Relaxed structures: Fm-3m SrSe(100) on P-4m2 HgCdTe2(001) [zincblende (100)]

2 cells of SrSe(100) on 2 of HgCdTe2(001), with [010] along [110]; the film is strained by +4.3% and +4.3% in the plane and −1.3% along its normal. The learned potential PET-MAD placed the film on the substrate, for up to three pairs of terminations. DFT then relaxed up to 6 Å on each side of the interface, with the rest of the substrate held and the rest of the film rigid, and the same atoms of each slab alone.

The strained slab of Fm-3m SrSe(100) alone (12 Se and 12 Sr atoms), relaxed in r2SCAN+rVV10:
24
Lattice="4.6089 4.6089 0 -4.6089 4.6089 0 0 0 28.8" pbc="T T F"
Se -0.033 2.726 6.681
Se -0.033 7.335 6.679
Sr -2.336 5.029 6.762
Sr 2.275 5.027 6.762
Sr -0.03 7.332 9.75
Sr -0.03 2.725 9.752
Se -2.339 5.03 9.78
Se 2.272 5.029 9.778
Se -0.033 2.723 12.857
Sr -2.337 5.027 12.857
Sr 2.272 5.027 12.857
Se -0.033 7.332 12.857
Sr -0.033 2.723 15.942
Se -2.337 5.027 15.942
Se 2.272 5.027 15.942
Sr -0.033 7.332 15.942
Se -0.036 2.724 19.019
Sr -2.329 5.034 19.045
Sr 2.28 5.034 19.045
Se -0.036 7.333 19.019
Sr -0.032 2.725 22.038
Sr -0.032 7.333 22.038
Se -2.339 5.029 22.121
Se 2.27 5.029 22.121
